Relaxed structures: β-In0.25Ga1.75O3/β-Al1.25In0.25Ga0.5O3 on β-Al0.25In0.25Ga1.5O3(010)

Each layer is strained to the substrate's lattice, and an alloy is one ordered cell. In a superlattice, the layers' middles were held while the interfaces relaxed.

Bulk beta-Al1.25In0.25Ga0.5O3, strained in its (010) plane (Al1.25In0.25Ga0.5O3), relaxed in r2SCAN:
{"group": "Pm", "cell": {"a": 5.838, "b": 2.974, "c": 12.38, "beta": 103.35}, "sites": [["Al", "1a", 0.1974, 0, 0.906], ["Al", "1a", 0.3313, 0, 0.6688], ["Al", "1a", 0.7835, 0, 0.0807], ["Al", "1b", 0.2945, 0.5, 0.1424], ["Al", "1b", 0.6823, 0.5, 0.8461], ["Ga", "1b", 0.2178, 0.5, 0.4197], ["Ga", "1b", 0.8129, 0.5, 0.6077], ["In", "1a", 0.6779, 0, 0.3394], ["O", "1a", 0.0935, 0, 0.142], ["O", "1a", 0.2774, 0, 0.51], ["O", "1a", 0.4338, 0, 0.8302], ["O", "1a", 0.5454, 0, 0.1548], ["O", "1a", 0.7581, 0, 0.5188], ["O", "1a", 0.8875, 0, 0.8426], ["O", "1b", 0.1313, 0.5, 0.6711], ["O", "1b", 0.2455, 0.5, 0.9856], ["O", "1b", 0.4027, 0.5, 0.314], ["O", "1b", 0.5703, 0.5, 0.6856], ["O", "1b", 0.7355, 0.5, 0.0008], ["O", "1b", 0.9213, 0.5, 0.3338]]}

A superlattice of the two layers (17 Al, 32 Ga, 7 In and 84 O atoms), relaxed in r2SCAN:
140
Lattice="5.838 0 0 -2.8594 12.0453 0 0 0 21.2434" pbc="T T T"
Al 4.341 0.985 0.005
O 0.119 1.75 0.035
O 2.764 1.888 0.027
O 0.202 9.995 0.019
O 2.767 10.077 0.039
O 4.301 0.006 1.484
Al 1.319 1.751 1.505
O 1.468 3.778 1.47
O 4.413 4.017 1.466
Ga 0.073 5.025 1.478
Ga 2.993 7.292 1.475
O -1.18 8.068 1.53
O 1.379 8.24 1.541
Al 1.559 10.18 1.512
O -1.38 11.926 1.539
Al 4.346 0.974 2.974
O 0.134 1.732 2.984
O 2.745 1.872 2.985
In 2.992 4.087 2.969
O 0.159 6.125 2.96
O 2.938 6.236 2.977
Al 0.027 8.041 2.983
O 0.158 9.999 2.973
O 2.773 10.153 2.983
Al -1.438 10.91 2.983
O 4.291 0.01 4.461
Al 1.312 1.715 4.461
O 1.453 3.782 4.461
O 4.424 4.021 4.461
Ga 0.072 5.055 4.461
Ga 3.008 7.32 4.461
O -1.152 8.083 4.461
O 1.369 8.258 4.461
Al 1.564 10.192 4.461
O -1.385 11.872 4.461
Al 4.344 0.972 5.948
O 0.14 1.71 5.948
O 2.741 1.865 5.948
In 2.988 4.088 5.948
O 0.161 6.143 5.948
O 2.942 6.249 5.948
Al 0.022 8.056 5.948
O 0.159 10 5.948
O 2.772 10.149 5.948
Al -1.438 10.913 5.948
Al 1.322 1.724 7.418
O 1.464 3.791 7.443
O 4.424 4.039 7.439
Ga 0.08 5.058 7.442
Ga 3.009 7.309 7.446
O -1.152 8.075 7.436
O 1.369 8.25 7.432
Al 1.565 10.184 7.431
O -1.386 11.872 7.436
O 1.428 12.043 7.428
Al 4.336 0.966 8.907
O 0.105 1.747 8.868
O 2.763 1.887 8.879
In 3.007 4.097 8.941
O 0.153 6.135 8.944
O 2.939 6.245 8.942
Al 0.022 8.043 8.921
O 0.154 9.988 8.926
O 2.77 10.139 8.916
Al -1.442 10.898 8.914
Ga 1.292 1.772 10.409
O 1.487 3.854 10.444
Ga 0.062 5.06 10.442
Ga 2.993 7.3 10.445
O -1.178 8.069 10.389
O 1.376 8.242 10.376
Al 1.56 10.164 10.401
O -1.388 11.882 10.381
O 1.438 12.028 10.384
O 4.416 4.026 10.461
Ga 4.323 0.974 11.942
O 0.199 9.992 11.913
O 2.754 10.08 11.896
Ga -1.438 10.914 11.943
O 0.124 1.813 11.956
O 2.721 1.932 11.959
In 3.004 4.121 11.977
O 0.144 6.07 11.983
O 2.947 6.269 11.969
Ga -0.016 8.015 11.953
O 4.304 0 13.508
Ga 1.305 1.803 13.499
O 1.503 3.864 13.511
O 4.399 4.028 13.51
Ga 0.06 5.032 13.509
Ga 2.991 7.262 13.515
O -1.209 8.081 13.503
O 1.37 8.18 13.5
Ga 1.595 10.145 13.492
O -1.398 11.911 13.495
Ga 4.34 1.005 15.053
O 0.133 1.853 15.053
O 2.731 1.947 15.053
In 3.016 4.122 15.053
O 0.134 6.04 15.053
O 2.945 6.253 15.053
Ga -0.018 7.988 15.053
O 0.185 9.972 15.053
O 2.797 10.054 15.053
Ga -1.422 10.931 15.053
O 4.312 0.005 16.6
Ga 1.31 1.818 16.6
O 1.511 3.869 16.6
O 4.398 4.027 16.6
Ga 0.061 5.03 16.6
Ga 2.989 7.252 16.6
O -1.205 8.051 16.6
O 1.369 8.166 16.6
Ga 1.59 10.139 16.6
O -1.389 11.93 16.6
O 2.726 1.936 18.146
In 3.01 4.105 18.139
O 0.136 6.047 18.139
O 2.944 6.243 18.14
Ga -0.013 8 18.145
O 0.19 9.982 18.147
Ga -1.422 10.927 18.14
Ga 4.334 0.995 18.16
O 0.131 1.839 18.151
O 2.79 10.067 18.155
O 4.315 0.044 19.745
Ga 1.286 1.791 19.715
O 1.494 3.839 19.685
O 4.404 4.006 19.671
Ga 0.057 5.024 19.671
Ga 2.988 7.259 19.672
O -1.212 8.08 19.683
O 1.372 8.185 19.688
Ga 1.593 10.169 19.708
O -1.387 11.912 19.689
In 3.003 4.09 21.2
O 0.15 6.056 21.194
O 2.946 6.246 21.204
Ga -0.009 8.01 21.222
Ga -1.433 10.927 21.241
